Relaxed structures: Cd2BO3F

In Cd2BO3F, every Cd atom was replaced by Mg, Ca or Co. Each began in the structure of Cd2BO3F, and the atoms and the lattice relaxed within its symmetry.

Cd2BO3F (R-3c), relaxed in HSE06 (our DFT code):
{"group": "R-3c", "cell": {"a": 5.312, "c": 35.536}, "sites": [["B", "6a", 0, 0, 0.25], ["Cd", "12c", 0, 0, 0.0599], ["F", "6b", 0, 0, 0], ["O", "18e", 0, 0.2585, 0.75]]}

Cd2BO3F (R-3c), relaxed in PBEsol (our DFT code):
{"group": "R-3c", "cell": {"a": 5.327, "c": 34.945}, "sites": [["B", "6a", 0, 0, 0.25], ["Cd", "12c", 0, 0, 0.0606], ["F", "6b", 0, 0, 0], ["O", "18e", 0, 0.2589, 0.25]]}

Cd2BO3F (R-3c), relaxed in r2SCAN (our DFT code):
{"group": "R-3c", "cell": {"a": 5.325, "c": 35.31}, "sites": [["B", "6a", 0, 0, 0.25], ["Cd", "12c", 0, 0, 0.0602], ["F", "6b", 0, 0, 0], ["O", "18e", 0, 0.2583, 0.75]]}

Cd2BO3F (R-3c), relaxed in B3LYP (our DFT code):
{"group": "R-3c", "cell": {"a": 5.35, "c": 35.798}, "sites": [["B", "6a", 0, 0, 0.25], ["Cd", "12c", 0, 0, 0.0599], ["F", "6b", 0, 0, 0], ["O", "18e", 0, 0.2574, 0.75]]}

Cd2BO3F (R-3c), relaxed in AM05 (SIESTA):
{"group": "R-3c", "cell": {"a": 5.339, "c": 35.268}, "sites": [["B", "6a", 0, 0, 0.25], ["Cd", "12c", 0, 0, 0.0601], ["F", "6b", 0, 0, 0], ["O", "18e", 0, 0.2602, 0.75]]}

Mg2BO3F (R-3c), relaxed in HSE06 (our DFT code):
{"group": "R-3c", "cell": {"a": 4.964, "c": 31.164}, "sites": [["B", "6a", 0, 0, 0.25], ["F", "6b", 0, 0, 0], ["Mg", "12c", 0, 0, 0.06], ["O", "18e", 0, 0.2767, 0.75]]}

Mg2BO3F (R-3c), relaxed in PBEsol (our DFT code):
{"group": "R-3c", "cell": {"a": 4.979, "c": 31.246}, "sites": [["B", "6a", 0, 0, 0.25], ["F", "6b", 0, 0, 0], ["Mg", "12c", 0, 0, 0.06], ["O", "18e", 0, 0.2773, 0.75]]}

Mg2BO3F (R-3c), relaxed in r2SCAN (our DFT code):
{"group": "R-3c", "cell": {"a": 4.968, "c": 31.079}, "sites": [["B", "6a", 0, 0, 0.25], ["F", "6b", 0, 0, 0], ["Mg", "12c", 0, 0, 0.0601], ["O", "18e", 0, 0.2771, 0.25]]}

Mg2BO3F (R-3c), relaxed in B3LYP (our DFT code):
{"group": "R-3c", "cell": {"a": 4.984, "c": 31.135}, "sites": [["B", "6a", 0, 0, 0.25], ["F", "6b", 0, 0, 0], ["Mg", "12c", 0, 0, 0.0602], ["O", "18e", 0, 0.2763, 0.25]]}

Ca2BO3F (R-3c), relaxed in PBEsol (our DFT code):
{"group": "R-3c", "cell": {"a": 5.283, "c": 37.887}, "sites": [["B", "6a", 0, 0, 0.25], ["Ca", "12c", 0, 0, 0.0567], ["F", "6b", 0, 0, 0], ["O", "18e", 0, 0.262, 0.75]]}

Ca2BO3F (R-3c), relaxed in r2SCAN (our DFT code):
{"group": "R-3c", "cell": {"a": 5.293, "c": 38.19}, "sites": [["B", "6a", 0, 0, 0.25], ["Ca", "12c", 0, 0, 0.0566], ["F", "6b", 0, 0, 0], ["O", "18e", 0, 0.2607, 0.25]]}

Ca2BO3F (R-3c), relaxed in B3LYP (our DFT code):
{"group": "R-3c", "cell": {"a": 5.342, "c": 38.123}, "sites": [["B", "6a", 0, 0, 0.25], ["Ca", "12c", 0, 0, 0.057], ["F", "6b", 0, 0, 0], ["O", "18e", 0, 0.2585, 0.75]]}

Ca2BO3F (R-3c), relaxed in AM05 (SIESTA):
{"group": "R-3c", "cell": {"a": 5.298, "c": 37.902}, "sites": [["B", "6a", 0, 0, 0.25], ["Ca", "12c", 0, 0, 0.0566], ["F", "6b", 0, 0, 0], ["O", "18e", 0, 0.263, 0.25]]}

Co2BO3F (R-3c), spin-polarized, not the ground state, relaxed in HSE06 (our DFT code):
{"group": "R-3c", "cell": {"a": 5.006, "c": 31.462}, "sites": [["B", "6a", 0, 0, 0.25], ["Co", "12c", 0, 0, 0.0613], ["F", "6b", 0, 0, 0], ["O", "18e", 0, 0.2738, 0.75]]}

Co2BO3F (R-3c), spin-polarized, not the ground state, relaxed in PBEsol (our DFT code):
{"group": "R-3c", "cell": {"a": 4.997, "c": 30.223}, "sites": [["B", "6a", 0, 0, 0.25], ["Co", "12c", 0, 0, 0.0632], ["F", "6b", 0, 0, 0], ["O", "18e", 0, 0.2753, 0.75]]}

Co2BO3F (R-3c), spin-polarized, not the ground state, relaxed in r2SCAN (our DFT code):
{"group": "R-3c", "cell": {"a": 5.009, "c": 30.927}, "sites": [["B", "6a", 0, 0, 0.25], ["Co", "12c", 0, 0, 0.0621], ["F", "6b", 0, 0, 0], ["O", "18e", 0, 0.274, 0.25]]}

Co2BO3F (R-3c), spin-polarized, not the ground state, relaxed in B3LYP (our DFT code):
{"group": "R-3c", "cell": {"a": 5.034, "c": 31.67}, "sites": [["B", "6a", 0, 0, 0.25], ["Co", "12c", 0, 0, 0.0613], ["F", "6b", 0, 0, 0], ["O", "18e", 0, 0.273, 0.25]]}

Ca2BO3F (R-3c), held on the lattice of Cd2BO3F, relaxed in HSE06 (our DFT code):
{"group": "R-3c", "cell": {"a": 5.312, "c": 35.539}, "sites": [["B", "6a", 0, 0, 0.25], ["Ca", "12c", 0, 0, 0.0585], ["F", "6b", 0, 0, 0], ["O", "18e", 0, 0.2577, 0.75]]}

Ca2BO3F (R-3c), held on the lattice of Cd2BO3F, relaxed in PBEsol (our DFT code):
{"group": "R-3c", "cell": {"a": 5.327, "c": 34.944}, "sites": [["B", "6a", 0, 0, 0.25], ["Ca", "12c", 0, 0, 0.0591], ["F", "6b", 0, 0, 0], ["O", "18e", 0, 0.2583, 0.25]]}

Ca2BO3F (R-3c), held on the lattice of Cd2BO3F, relaxed in r2SCAN (our DFT code):
{"group": "R-3c", "cell": {"a": 5.326, "c": 35.302}, "sites": [["B", "6a", 0, 0, 0.25], ["Ca", "12c", 0, 0, 0.0588], ["F", "6b", 0, 0, 0], ["O", "18e", 0, 0.2575, 0.25]]}

Ca2BO3F (R-3c), held on the lattice of Cd2BO3F, relaxed in B3LYP (our DFT code):
{"group": "R-3c", "cell": {"a": 5.35, "c": 35.801}, "sites": [["B", "6a", 0, 0, 0.25], ["Ca", "12c", 0, 0, 0.0586], ["F", "6b", 0, 0, 0], ["O", "18e", 0, 0.2567, 0.25]]}
